Relaxed structures from a DFT study of Ge on B's site in free-standing monolayer h-BN

They can include metastable forms and reference structures, such as a clean host or a free molecule. Learned potentials proposed many of the starting structures, and made any amorphous part.

A slab (B80GeN81, charge +2, net moment 1 μB), relaxed in r2SCAN+rVV10:
162
Lattice="22.4948 0 0 -11.2474 19.4811 0 0 0 16" pbc="T T F"
N 9.998 5.772 7.349
B 11.247 6.494 7.344
N 11.247 7.936 7.348
N -4.999 10.101 7.34
N -2.5 10.102 7.327
N 0 10.102 7.325
N 2.5 10.102 7.326
N 5 10.101 7.338
B -3.75 10.822 7.326
B -1.25 10.823 7.311
B 1.25 10.823 7.31
B 3.75 10.822 7.325
N -3.749 12.265 7.325
N -1.25 12.266 7.291
N 1.25 12.266 7.291
N 3.749 12.265 7.324
B -2.499 12.987 7.309
B 0 12.987 7.287
B 2.499 12.987 7.308
N -2.499 14.43 7.321
N 0 14.43 7.289
N 2.499 14.43 7.322
B -1.249 15.152 7.307
B 1.249 15.152 7.308
N -1.249 16.595 7.323
N 1.249 16.595 7.323
B 0 17.317 7.323
N 0 18.76 7.337
B 10 0.001 7.36
B 12.495 0.001 7.361
N 9.998 1.444 7.367
N 12.497 1.444 7.368
B 8.75 2.166 7.408
B 11.247 2.166 7.358
B 13.745 2.167 7.411
N 8.749 3.608 7.396
N 11.247 3.608 7.353
N 13.746 3.609 7.399
B 7.501 4.331 7.435
B 9.998 4.33 7.361
B 12.497 4.33 7.362
B 14.994 4.331 7.438
N 7.499 5.772 7.396
N 12.497 5.772 7.35
N 14.995 5.772 7.399
B 6.251 6.494 7.41
B 8.749 6.493 7.36
B 13.746 6.494 7.362
B 16.243 6.494 7.413
N -3.752 7.94 7.397
N -1.251 7.94 7.423
N 1.251 7.94 7.422
N 3.752 7.94 7.395
N 6.25 7.936 7.368
N 8.749 7.936 7.352
N 13.746 7.936 7.353
N 16.245 7.936 7.37
B -5.001 8.659 7.364
B -2.501 8.661 7.378
B 0 8.662 7.387
B 2.502 8.661 7.377
B 5.002 8.659 7.362
B 7.5 8.657 7.357
B 9.998 8.657 7.359
B 12.497 8.657 7.36
B 14.995 8.657 7.358
N 7.499 10.1 7.365
N 9.998 10.1 7.393
N 12.497 10.1 7.394
N 14.996 10.1 7.367
B -6.249 10.82 7.361
B 6.249 10.82 7.36
B 8.749 10.82 7.406
B 11.247 10.819 7.431
B 13.746 10.82 7.407
N -6.247 12.261 7.391
N 6.247 12.261 7.39
B -4.997 12.984 7.373
B 4.997 12.984 7.373
N -4.996 14.427 7.417
N 4.996 14.428 7.417
B -3.746 15.15 7.382
B 3.746 15.15 7.383
N -3.745 16.594 7.416
N 3.745 16.594 7.418
B -2.496 17.317 7.372
B 2.496 17.317 7.374
N -2.495 18.76 7.39
N 2.495 18.76 7.393
B 7.511 0.002 7.472
B 14.984 0.002 7.475
N 7.5 1.445 7.477
N 14.995 1.445 7.481
N 6.252 3.609 7.527
N 16.243 3.609 7.53
N 5.002 5.773 7.481
N 17.493 5.773 7.483
B -1.254 6.506 7.536
B 1.254 6.506 7.535
B 3.757 6.503 7.476
B 18.737 6.503 7.478
N 8.749 12.263 7.474
N 11.247 12.262 7.522
N 13.746 12.263 7.475
B 7.494 12.975 7.47
B 15.001 12.975 7.47
B -6.24 15.142 7.529
B 6.24 15.142 7.529
B -4.986 17.314 7.529
B 4.986 17.314 7.531
B 6.257 2.169 7.571
B 16.238 2.169 7.575
B 5.007 4.333 7.573
B 17.488 4.333 7.576
N -2.507 5.787 7.568
N 0 5.787 7.622
N 2.508 5.787 7.567
B 9.998 12.978 7.567
B 12.497 12.978 7.567
N -7.489 14.416 7.56
N 7.489 14.416 7.56
N -6.235 16.587 7.615
N 6.235 16.587 7.616
N -4.982 18.759 7.561
N 4.982 18.759 7.564
B 5.04 0.003 7.721
B 17.455 0.003 7.724
N 5.008 1.447 7.724
N 17.487 1.447 7.727
N 3.757 3.613 7.726
N 18.738 3.614 7.728
B 2.523 4.363 7.726
B 19.972 4.363 7.727
N 9.997 14.42 7.719
N 12.498 14.42 7.719
B 8.73 15.115 7.718
B 13.765 15.115 7.718
B 0 4.369 7.821
B -7.464 17.296 7.813
B 7.464 17.296 7.815
B 3.77 2.176 7.857
B 18.725 2.176 7.86
N -1.271 3.662 7.904
N 1.271 3.662 7.904
B 11.247 15.128 7.852
N -8.712 16.549 7.896
N 8.712 16.549 7.897
N -7.44 18.751 7.898
N 7.441 18.751 7.9
N 2.518 1.453 8.133
N 19.977 1.453 8.134
N 11.248 16.573 8.128
B -1.306 2.271 8.19
B 1.307 2.271 8.19
B -9.934 17.213 8.183
B 9.934 17.213 8.183
B -8.627 19.477 8.185
B 8.627 19.477 8.186
N 0 1.698 8.494
N -9.777 18.632 8.487
N 9.778 18.632 8.486
Ge 0 -0.001 8.713

A slab (B80GeN81, charge +1), relaxed in r2SCAN+rVV10:
162
Lattice="22.4948 0 0 -11.2474 19.4811 0 0 0 16" pbc="T T F"
B 11.247 6.494 7.345
N 11.248 7.936 7.349
N -5 10.1 7.346
N -2.5 10.101 7.336
N 0 10.101 7.335
N 2.5 10.101 7.335
N 5 10.1 7.345
B -3.75 10.822 7.335
B -1.25 10.824 7.322
B 1.25 10.824 7.321
B 3.75 10.822 7.334
N -3.749 12.265 7.336
N -1.25 12.266 7.304
N 1.25 12.266 7.303
N 3.749 12.265 7.333
B -2.499 12.986 7.322
B 0 12.987 7.3
B 2.499 12.986 7.319
N -2.499 14.43 7.335
N 0 14.431 7.303
N 2.499 14.43 7.332
B -1.249 15.152 7.321
B 1.249 15.152 7.32
N -1.249 16.595 7.336
N 1.249 16.595 7.334
B 0 17.318 7.334
N 0 18.761 7.346
B 10.001 0.003 7.369
B 12.494 0.003 7.367
N 9.998 1.445 7.374
N 12.497 1.445 7.372
B 8.751 2.168 7.414
B 11.247 2.167 7.363
B 13.744 2.168 7.411
N 8.749 3.609 7.4
N 11.247 3.609 7.356
N 13.746 3.609 7.398
B 7.503 4.332 7.438
B 9.999 4.331 7.364
B 12.496 4.331 7.363
B 14.992 4.332 7.435
N 7.5 5.772 7.4
N 9.998 5.772 7.351
N 12.497 5.772 7.35
N 14.995 5.772 7.398
B 6.253 6.495 7.414
B 8.75 6.494 7.363
B 13.745 6.494 7.362
B 16.242 6.495 7.412
N -3.752 7.94 7.399
N -1.251 7.94 7.427
N 1.251 7.94 7.428
N 3.752 7.94 7.4
N 6.25 7.936 7.372
N 8.749 7.936 7.355
N 13.746 7.936 7.354
N 16.245 7.936 7.372
B -2.502 8.662 7.383
B 0 8.663 7.394
B 2.503 8.662 7.384
B 5.003 8.66 7.368
B 7.501 8.657 7.361
B 9.999 8.656 7.361
B 12.496 8.656 7.361
B 14.994 8.657 7.361
B 17.492 8.66 7.368
N 7.5 10.1 7.37
N 9.999 10.1 7.395
N 12.496 10.1 7.396
N 14.995 10.1 7.371
B 6.249 10.818 7.365
B 8.749 10.818 7.408
B 11.248 10.817 7.432
B 13.746 10.818 7.41
B 16.246 10.818 7.367
N -6.247 12.261 7.397
N 6.248 12.261 7.394
B -4.997 12.983 7.382
B 4.997 12.983 7.378
N -4.996 14.428 7.425
N 4.997 14.428 7.42
B -3.745 15.149 7.393
B 3.745 15.15 7.388
N -3.745 16.594 7.426
N 3.746 16.594 7.421
B -2.494 17.317 7.383
B 2.495 17.317 7.38
N -2.495 18.761 7.4
N 2.495 18.761 7.396
B 7.513 0.003 7.478
B 14.983 0.003 7.473
N 7.5 1.445 7.483
N 14.995 1.445 7.478
N 6.252 3.609 7.529
N 16.243 3.609 7.525
N 5.002 5.772 7.483
N 17.493 5.772 7.48
B -1.254 6.508 7.535
B 1.255 6.508 7.537
B 3.759 6.504 7.479
B 18.736 6.504 7.476
N 8.749 12.263 7.475
N 11.248 12.262 7.522
N 13.746 12.263 7.477
B 7.494 12.974 7.47
B 15.001 12.973 7.474
B -6.239 15.141 7.533
B 6.239 15.141 7.527
B -4.984 17.314 7.535
B 4.985 17.314 7.529
B 6.259 2.17 7.575
B 16.236 2.17 7.57
B 5.009 4.335 7.575
B 17.486 4.335 7.571
N -2.508 5.787 7.565
N 0 5.787 7.621
N 2.508 5.787 7.567
B 9.998 12.976 7.566
B 12.497 12.976 7.567
N -7.49 14.416 7.562
N 7.49 14.416 7.557
N -6.236 16.587 7.619
N 6.236 16.588 7.612
N -4.982 18.759 7.566
N 4.982 18.759 7.559
B 5.042 0.003 7.724
B 17.454 0.003 7.717
N 5.008 1.447 7.727
N 17.487 1.447 7.721
N 3.757 3.613 7.727
N 18.738 3.613 7.723
B 2.524 4.364 7.725
B 19.971 4.364 7.722
N 9.997 14.421 7.717
N 12.498 14.421 7.719
B 8.73 15.113 7.714
B 13.765 15.113 7.718
B 0 4.37 7.818
B 11.247 15.126 7.849
B -7.462 17.296 7.816
B 7.463 17.296 7.809
B 3.771 2.177 7.858
B 18.723 2.177 7.853
N -1.271 3.661 7.9
N 1.271 3.661 7.902
N -8.712 16.549 7.897
N 8.712 16.549 7.892
N -7.441 18.751 7.901
N 7.441 18.751 7.894
N 2.518 1.453 8.134
N 19.977 1.453 8.13
N 11.247 16.574 8.127
B -1.308 2.272 8.185
B 1.307 2.272 8.188
B -9.933 17.212 8.183
B 9.933 17.212 8.18
B -8.626 19.477 8.187
B 8.626 19.477 8.182
N 0 1.698 8.491
N -9.776 18.631 8.492
N 9.776 18.631 8.487
Ge 0 -0.001 8.7

A slab (B80GeN81, net moment 1 μB), relaxed in r2SCAN+rVV10:
162
Lattice="22.4948 0 0 -11.2474 19.4811 0 0 0 16" pbc="T T F"
B 9.998 0.001 7.145
B 12.497 0.001 7.146
B -5 8.658 7.147
B -2.5 8.658 7.131
B 0 8.658 7.127
B 2.5 8.658 7.13
B 5 8.658 7.145
N -4.999 10.101 7.121
N -2.5 10.101 7.09
N 0 10.1 7.08
N 2.5 10.101 7.09
N 5 10.101 7.121
B -6.249 10.822 7.146
B -3.75 10.822 7.097
B -1.25 10.822 7.072
B 1.25 10.822 7.072
B 3.75 10.822 7.097
B 6.249 10.822 7.146
N -3.75 12.266 7.09
N -1.25 12.266 7.055
N 1.25 12.266 7.056
N 3.75 12.266 7.09
B -4.999 12.987 7.13
B -2.5 12.987 7.072
B 0 12.987 7.052
B 2.5 12.987 7.072
B 5 12.987 7.131
N -2.5 14.431 7.079
N 0 14.431 7.055
N 2.5 14.431 7.08
B -3.75 15.152 7.126
B -1.25 15.152 7.071
B 1.25 15.152 7.072
B 3.75 15.152 7.127
N -1.25 16.596 7.089
N 1.25 16.596 7.09
B -2.499 17.317 7.13
B 0 17.317 7.097
B 2.5 17.317 7.131
N 0 18.76 7.121
B 7.501 0.001 7.224
B 14.994 0.001 7.226
N 7.497 1.444 7.245
N 9.997 1.444 7.166
N 12.498 1.444 7.167
N 14.998 1.444 7.248
B 8.747 2.165 7.203
B 11.248 2.165 7.168
B 13.748 2.165 7.206
N 8.748 3.608 7.207
N 11.248 3.608 7.179
N 13.747 3.608 7.209
B 7.498 4.329 7.235
B 9.998 4.329 7.188
B 12.497 4.329 7.189
B 14.997 4.329 7.238
N 4.999 5.77 7.246
N 7.498 5.772 7.207
N 9.998 5.772 7.185
N 12.497 5.772 7.186
N 14.997 5.772 7.21
N 17.496 5.77 7.248
B -3.751 6.496 7.226
B -1.251 6.496 7.243
B 1.251 6.496 7.242
B 3.752 6.496 7.225
B 6.248 6.492 7.204
B 8.748 6.493 7.188
B 11.248 6.494 7.183
B 13.747 6.493 7.189
B 16.247 6.492 7.206
N -3.75 7.937 7.158
N -1.25 7.936 7.155
N 1.25 7.936 7.154
N 3.75 7.937 7.157
N 6.249 7.936 7.166
N 8.748 7.936 7.179
N 11.248 7.937 7.186
N 13.747 7.936 7.18
N 16.246 7.936 7.168
B 7.499 8.658 7.168
B 9.998 8.658 7.189
B 12.497 8.658 7.189
B 14.996 8.658 7.169
N 7.499 10.101 7.167
N 9.998 10.101 7.209
N 12.497 10.101 7.209
N 14.996 10.101 7.168
B 8.749 10.823 7.205
B 11.248 10.823 7.237
B 13.746 10.823 7.205
N -6.249 12.264 7.158
N 6.249 12.264 7.158
N 8.75 12.266 7.248
N 13.746 12.266 7.248
B -7.497 12.984 7.225
B 7.498 12.984 7.225
N -4.999 14.43 7.153
N 4.999 14.43 7.155
B -6.247 15.15 7.242
B 6.247 15.15 7.243
N -3.749 16.595 7.153
N 3.749 16.595 7.155
B -4.996 17.316 7.241
B 4.997 17.316 7.243
N -2.498 18.76 7.156
N 2.499 18.76 7.158
B 6.248 2.165 7.327
B 16.247 2.165 7.33
N 6.249 3.608 7.301
N 16.246 3.608 7.304
B 4.999 4.328 7.328
B 17.496 4.328 7.33
N -2.503 5.777 7.28
N 0 5.777 7.303
N 2.503 5.777 7.279
N 11.248 12.265 7.303
B 9.999 12.988 7.33
B 12.496 12.988 7.329
N -7.495 14.425 7.279
N 7.496 14.425 7.28
N -6.245 16.593 7.301
N 6.245 16.593 7.303
N -4.993 18.76 7.278
N 4.993 18.76 7.28
B 5.014 0 7.416
B 17.481 0 7.419
N 5.001 1.445 7.446
N 17.494 1.445 7.449
N 3.752 3.608 7.447
N 18.744 3.608 7.449
B -2.507 4.342 7.419
B 2.507 4.342 7.418
N 9.998 14.428 7.448
N 12.497 14.428 7.448
B -8.741 15.139 7.417
B 8.741 15.139 7.418
N -1.261 3.634 7.547
N 1.261 3.634 7.547
B 0 4.343 7.47
N -8.731 16.572 7.546
N 8.731 16.572 7.547
B -7.486 17.309 7.469
B 7.486 17.309 7.47
N -7.469 18.756 7.545
N 7.47 18.756 7.547
B 3.751 2.165 7.574
B 18.744 2.165 7.576
B 11.248 15.15 7.575
N 2.511 1.45 7.832
N 19.984 1.45 7.833
N 11.248 16.581 7.832
B -1.268 2.226 7.859
B 1.268 2.226 7.858
B -9.954 17.27 7.858
B 9.954 17.27 7.858
B -8.686 19.466 7.858
B 8.686 19.466 7.859
N 0 1.633 8.166
N -9.833 18.664 8.164
N 9.833 18.664 8.165
Ge 0 0 8.948

A slab (B80GeN81, charge +1), relaxed in HSE06:
162
Lattice="22.4557 0 0 -11.2278 19.4472 0 0 0 16" pbc="T T F"
N 2.496 10.084 7.35
B -1.248 10.805 7.337
B 1.248 10.805 7.337
B 3.744 10.803 7.349
N -1.248 12.244 7.32
N 1.248 12.244 7.319
N 3.743 12.244 7.348
B -2.494 12.964 7.337
B 0 12.965 7.317
B 2.494 12.964 7.335
N 0 14.405 7.32
N 2.495 14.405 7.348
B -1.246 15.125 7.337
B 1.246 15.125 7.336
N 1.247 16.567 7.35
B 9.984 0.003 7.384
B 12.472 0.003 7.383
N 9.98 1.442 7.389
N 12.475 1.442 7.388
B 8.736 2.164 7.429
B 11.228 2.164 7.379
B 13.719 2.164 7.427
N 8.733 3.603 7.417
N 11.228 3.603 7.374
N 13.722 3.603 7.415
B 9.982 4.323 7.382
B 12.474 4.323 7.381
N 7.487 5.762 7.416
N 9.981 5.762 7.37
N 12.475 5.762 7.37
N 14.969 5.762 7.414
B 6.242 6.484 7.428
B 8.735 6.483 7.382
B 11.228 6.482 7.365
B 13.721 6.483 7.381
B 16.213 6.484 7.427
N -3.746 7.926 7.413
N -1.249 7.927 7.44
N 1.249 7.927 7.44
N 3.746 7.926 7.413
N 6.239 7.922 7.387
N 8.734 7.922 7.373
N 11.228 7.922 7.369
N 13.722 7.922 7.372
N 16.216 7.922 7.387
B -2.498 8.647 7.397
B 0 8.648 7.407
B 2.498 8.647 7.397
B 4.994 8.645 7.382
B 7.488 8.642 7.377
B 9.981 8.641 7.38
B 12.475 8.641 7.38
B 14.968 8.642 7.377
B 17.461 8.645 7.383
N -4.991 10.083 7.361
N -2.496 10.084 7.351
N 0 10.084 7.35
N 4.991 10.083 7.36
N 7.487 10.082 7.385
N 9.981 10.082 7.412
N 12.475 10.082 7.413
N 14.969 10.082 7.386
B -3.744 10.803 7.35
B 6.238 10.799 7.38
B 8.734 10.799 7.425
B 11.228 10.798 7.449
B 13.722 10.799 7.426
B 16.217 10.8 7.382
N -6.236 12.24 7.412
N -3.743 12.244 7.351
N 6.236 12.24 7.409
B -4.988 12.96 7.397
B 4.988 12.96 7.394
N -4.987 14.402 7.439
N -2.495 14.405 7.35
N 4.988 14.402 7.435
B -3.738 15.123 7.407
B 3.738 15.123 7.404
N -3.739 16.565 7.44
N -1.247 16.567 7.351
N 3.739 16.565 7.436
B -2.49 17.287 7.398
B 0 17.288 7.35
B 2.49 17.287 7.395
N -2.49 18.728 7.414
N 0 18.728 7.362
N 2.49 18.728 7.411
B 7.5 0.003 7.492
B 14.956 0.003 7.488
N 7.487 1.443 7.497
N 14.968 1.443 7.493
N 6.241 3.603 7.542
N 16.215 3.603 7.539
B 7.49 4.324 7.453
B 14.966 4.324 7.451
N 4.993 5.763 7.496
N 17.462 5.763 7.494
B -1.252 6.497 7.548
B 1.253 6.497 7.548
B 3.753 6.493 7.491
B 18.703 6.493 7.49
N 8.734 12.242 7.49
N 11.228 12.241 7.537
N 13.722 12.242 7.492
B 7.481 12.95 7.486
B 14.975 12.95 7.488
B -6.228 15.114 7.547
B 6.228 15.114 7.542
B -4.975 17.283 7.548
B 4.975 17.283 7.543
B 6.248 2.167 7.587
B 16.208 2.167 7.583
B 5 4.327 7.586
B 17.455 4.327 7.583
N -2.504 5.777 7.577
N 0 5.778 7.631
N 2.504 5.777 7.578
B 9.98 12.953 7.58
B 12.475 12.953 7.581
N -7.476 14.39 7.575
N 7.476 14.39 7.572
N -6.224 16.558 7.631
N 6.224 16.558 7.626
N -4.973 18.726 7.579
N 4.973 18.726 7.574
B 5.033 0.003 7.734
B 17.422 0.003 7.729
N 4.999 1.444 7.736
N 17.457 1.444 7.731
N 3.75 3.607 7.736
N 18.705 3.607 7.733
B 2.52 4.357 7.734
B 19.936 4.357 7.732
N 9.979 14.396 7.729
N 12.476 14.396 7.73
B 8.714 15.086 7.727
B 13.742 15.086 7.73
B 0 4.363 7.825
B -7.449 17.265 7.824
B 7.449 17.265 7.82
B 3.764 2.173 7.865
B 18.691 2.173 7.861
N -1.269 3.656 7.907
N 1.269 3.656 7.908
B 11.228 15.1 7.859
N -8.696 16.52 7.905
N 8.696 16.52 7.902
N -7.427 18.718 7.908
N 7.427 18.718 7.903
N 2.512 1.45 8.137
N 19.943 1.45 8.133
N 11.228 16.546 8.132
B -1.305 2.269 8.189
B 1.305 2.269 8.19
B -9.915 17.182 8.188
B 9.915 17.182 8.186
B -8.61 19.442 8.19
B 8.61 19.442 8.186
N 0 1.697 8.494
N -9.759 18.598 8.493
N 9.758 18.598 8.49
Ge 0 0 8.683

A slab (B80GeN81, net moment 1 μB), relaxed in HSE06:
162
Lattice="22.4557 0 0 -11.2278 19.4472 0 0 0 16" pbc="T T F"
B 9.981 0.001 7.149
B 12.475 0.001 7.15
B -2.496 8.643 7.136
B 0 8.643 7.132
B 2.496 8.643 7.135
B 4.991 8.643 7.15
N -4.991 10.083 7.126
N -2.496 10.083 7.095
N 0 10.083 7.085
N 2.496 10.083 7.095
N 4.991 10.083 7.125
B -3.743 10.804 7.102
B -1.248 10.803 7.077
B 1.248 10.803 7.077
B 3.743 10.804 7.102
B 6.238 10.803 7.15
N -3.743 12.244 7.094
N -1.248 12.244 7.06
N 1.248 12.244 7.06
N 3.743 12.244 7.095
B -4.991 12.964 7.135
B -2.496 12.965 7.076
B 0 12.965 7.057
B 2.496 12.965 7.077
B 4.991 12.964 7.135
N -2.496 14.406 7.084
N 0 14.406 7.06
N 2.496 14.406 7.084
B -3.743 15.126 7.131
B -1.248 15.126 7.076
B 1.248 15.126 7.076
B 3.743 15.126 7.131
N -1.248 16.567 7.094
N 1.248 16.567 7.094
B -2.495 17.287 7.135
B 0 17.287 7.101
B 2.495 17.287 7.135
N 0 18.728 7.125
B 7.489 0.001 7.229
B 14.967 0.001 7.229
N 9.98 1.441 7.17
N 12.476 1.441 7.17
B 8.732 2.161 7.207
B 11.228 2.161 7.171
B 13.724 2.161 7.208
N 8.732 3.602 7.21
N 11.228 3.602 7.18
N 13.723 3.602 7.211
B 7.485 4.321 7.239
B 9.98 4.322 7.189
B 12.476 4.322 7.19
B 14.971 4.321 7.24
N 7.485 5.762 7.21
N 9.98 5.762 7.186
N 12.475 5.762 7.186
N 14.97 5.762 7.211
B -3.745 6.485 7.23
B -1.249 6.485 7.247
B 1.249 6.485 7.247
B 3.745 6.485 7.229
B 6.238 6.481 7.208
B 8.733 6.482 7.189
B 11.228 6.482 7.183
B 13.723 6.482 7.19
B 16.218 6.481 7.209
N -3.744 7.924 7.163
N -1.248 7.923 7.16
N 1.248 7.923 7.159
N 3.744 7.923 7.162
N 6.238 7.922 7.17
N 8.733 7.923 7.18
N 11.228 7.923 7.186
N 13.723 7.923 7.181
N 16.218 7.922 7.171
B -4.991 8.643 7.151
B 7.486 8.643 7.171
B 9.981 8.643 7.19
B 12.475 8.643 7.19
B 14.97 8.643 7.171
N 7.486 10.084 7.17
N 9.981 10.084 7.211
N 12.475 10.084 7.211
N 14.97 10.084 7.17
B -6.238 10.803 7.15
B 8.734 10.805 7.208
B 11.228 10.804 7.24
B 13.722 10.805 7.208
N -6.238 12.243 7.162
N 6.238 12.243 7.162
B -7.484 12.961 7.229
B 7.484 12.961 7.229
N -4.99 14.405 7.158
N 4.99 14.405 7.159
B -6.236 15.123 7.246
B 6.236 15.123 7.247
N -3.742 16.566 7.158
N 3.742 16.566 7.159
B -4.987 17.286 7.246
B 4.988 17.286 7.247
N -2.494 18.728 7.161
N 2.494 18.728 7.162
N 7.484 1.441 7.25
N 14.972 1.441 7.251
B 6.237 2.161 7.332
B 16.219 2.161 7.333
N 6.238 3.602 7.305
N 16.218 3.602 7.306
B 4.99 4.32 7.332
B 17.466 4.32 7.333
N -2.499 5.768 7.284
N 0 5.767 7.306
N 2.499 5.768 7.283
N 4.99 5.76 7.251
N 17.465 5.761 7.252
N 8.734 12.245 7.251
N 11.228 12.244 7.306
N 13.722 12.245 7.251
B 9.981 12.965 7.332
B 12.474 12.966 7.332
N -7.482 14.4 7.283
N 7.482 14.4 7.283
N -6.233 16.564 7.306
N 6.233 16.564 7.307
N -4.984 18.727 7.283
N 4.984 18.727 7.283
B 5.005 0 7.42
B 17.45 0 7.421
N 4.992 1.442 7.449
N 3.745 3.602 7.449
B -2.503 4.335 7.421
B 2.503 4.335 7.42
N 9.981 14.403 7.45
N 12.475 14.403 7.45
B -8.726 15.112 7.42
B 8.726 15.112 7.421
N 17.464 1.442 7.45
N -1.259 3.629 7.548
N 1.259 3.629 7.547
N 18.711 3.602 7.45
B 0 4.336 7.472
N -8.715 16.542 7.548
N 8.715 16.542 7.548
B -7.473 17.279 7.472
B 7.473 17.279 7.473
N -7.456 18.723 7.548
N 7.456 18.723 7.548
B 3.744 2.161 7.575
B 18.712 2.161 7.576
B 11.228 15.124 7.576
N 2.507 1.447 7.83
N 19.949 1.447 7.831
N 11.228 16.553 7.831
B -1.266 2.222 7.858
B 1.266 2.222 7.857
B -9.936 17.24 7.859
B 9.936 17.239 7.859
B -8.67 19.432 7.858
B 8.67 19.432 7.859
N 0 1.633 8.167
N -9.813 18.63 8.171
N 9.813 18.63 8.172
Ge 0 0.001 8.943

A slab (B80GeN81, charge -1), relaxed in r2SCAN+rVV10:
162
Lattice="22.4948 0 0 -11.2474 19.4811 0 0 0 16" pbc="T T F"
N 0 10.101 6.941
B -1.25 10.821 6.937
B 1.25 10.821 6.936
N -1.25 12.266 6.922
N 1.25 12.266 6.922
B -2.5 12.988 6.939
B 0 12.987 6.92
B 2.501 12.988 6.937
N -2.5 14.431 6.945
N 0 14.43 6.924
N 2.5 14.431 6.943
B -1.251 15.152 6.94
B 1.251 15.152 6.939
B 9.996 -0.001 7.018
B 12.499 -0.001 7.017
N 9.997 1.443 7.041
N 12.498 1.443 7.04
B 11.248 2.163 7.044
N -3.749 7.936 7.019
N -1.249 7.936 7.006
N 1.25 7.936 7.006
N 3.749 7.936 7.021
N 6.248 7.936 7.039
N 16.247 7.936 7.037
B -4.997 8.657 7.014
B -2.498 8.655 6.99
B 0 8.655 6.982
B 2.499 8.655 6.991
B 4.998 8.657 7.015
B 7.497 8.659 7.042
B 14.998 8.659 7.041
N -4.999 10.101 6.989
N -2.499 10.101 6.954
N 2.5 10.101 6.954
N 4.999 10.101 6.99
N 7.499 10.102 7.039
N 14.996 10.102 7.038
B -6.249 10.824 7.015
B -3.749 10.823 6.964
B 3.749 10.823 6.964
B 6.249 10.824 7.015
N -6.249 12.266 7.023
N -3.749 12.266 6.956
N 3.75 12.266 6.955
N 6.249 12.266 7.022
B -5 12.989 6.994
B 5.001 12.989 6.992
N -4.999 14.431 7.01
N 4.999 14.431 7.008
B -3.752 15.153 6.986
B 3.752 15.153 6.984
N -3.749 16.595 7.011
N -1.25 16.595 6.958
N 1.25 16.595 6.957
N 3.75 16.595 7.008
B -2.502 17.317 6.995
B 0 17.317 6.967
B 2.502 17.317 6.993
N -2.5 18.759 7.025
N 0 18.759 6.992
N 2.5 18.759 7.023
B 7.494 -0.001 7.088
B 15.001 -0.001 7.086
N 7.495 1.442 7.115
N 15 1.442 7.113
B 8.743 2.162 7.079
B 13.752 2.162 7.077
N 8.747 3.607 7.085
N 11.248 3.607 7.055
N 13.748 3.607 7.083
B 7.493 4.326 7.113
B 9.996 4.327 7.065
B 12.499 4.327 7.064
B 15.002 4.326 7.11
N -2.5 5.774 7.124
N 0 5.774 7.132
N 2.5 5.774 7.125
N 4.997 5.77 7.113
N 7.497 5.771 7.084
N 9.997 5.772 7.062
N 12.498 5.772 7.061
N 14.998 5.771 7.082
N 17.498 5.77 7.111
B -3.746 6.49 7.083
B -1.248 6.489 7.084
B 1.248 6.489 7.085
B 3.746 6.49 7.085
B 6.244 6.49 7.077
B 8.746 6.493 7.065
B 11.248 6.494 7.059
B 13.749 6.493 7.063
B 16.251 6.49 7.075
N 8.748 7.937 7.054
N 11.248 7.937 7.061
N 13.747 7.937 7.053
B 9.997 8.661 7.064
B 12.498 8.661 7.064
N 9.998 10.103 7.083
N 12.497 10.103 7.083
B 8.749 10.828 7.077
B 11.248 10.829 7.111
B 13.746 10.828 7.077
N 8.749 12.268 7.113
N 13.746 12.268 7.114
B -7.499 12.991 7.086
B 7.5 12.991 7.086
N -7.497 14.429 7.128
N 7.497 14.429 7.126
B -6.252 15.155 7.088
B 6.252 15.155 7.086
N -6.247 16.594 7.135
N 6.247 16.594 7.133
B -5.003 17.317 7.089
B 5.004 17.317 7.086
N -4.997 18.759 7.129
N 4.997 18.759 7.126
B 6.238 2.16 7.196
B 16.257 2.16 7.193
N 6.247 3.607 7.174
N 16.248 3.607 7.171
B 4.99 4.322 7.195
B 17.505 4.322 7.192
N 11.248 12.267 7.173
B 10 12.998 7.194
B 12.496 12.998 7.194
N 4.998 1.443 7.301
N 17.498 1.443 7.299
N 3.749 3.606 7.301
N 18.747 3.606 7.298
B -2.496 4.328 7.256
B 0 4.327 7.287
B 2.496 4.328 7.258
N 9.999 14.432 7.3
N 12.497 14.432 7.3
B -8.747 15.155 7.259
B 8.747 15.155 7.258
B -7.5 17.317 7.289
B 7.5 17.317 7.287
B -6.251 19.478 7.26
B 6.251 19.478 7.257
B 3.734 2.156 7.429
B 18.761 2.156 7.426
N -1.256 3.623 7.36
N 1.256 3.623 7.362
B 11.248 15.169 7.428
N -8.738 16.582 7.362
N 8.738 16.582 7.361
N -7.482 18.758 7.362
N 7.482 18.757 7.36
N 2.508 1.448 7.674
N 19.987 1.448 7.672
B -1.238 2.195 7.689
B 1.239 2.195 7.69
N 11.247 16.585 7.673
B -9.966 17.311 7.689
B 9.966 17.311 7.688
B -8.728 19.456 7.69
B 8.728 19.456 7.688
N 0 1.595 8.002
N -9.866 18.684 8.002
N 9.866 18.684 8.001
Ge -0.001 0 9.08
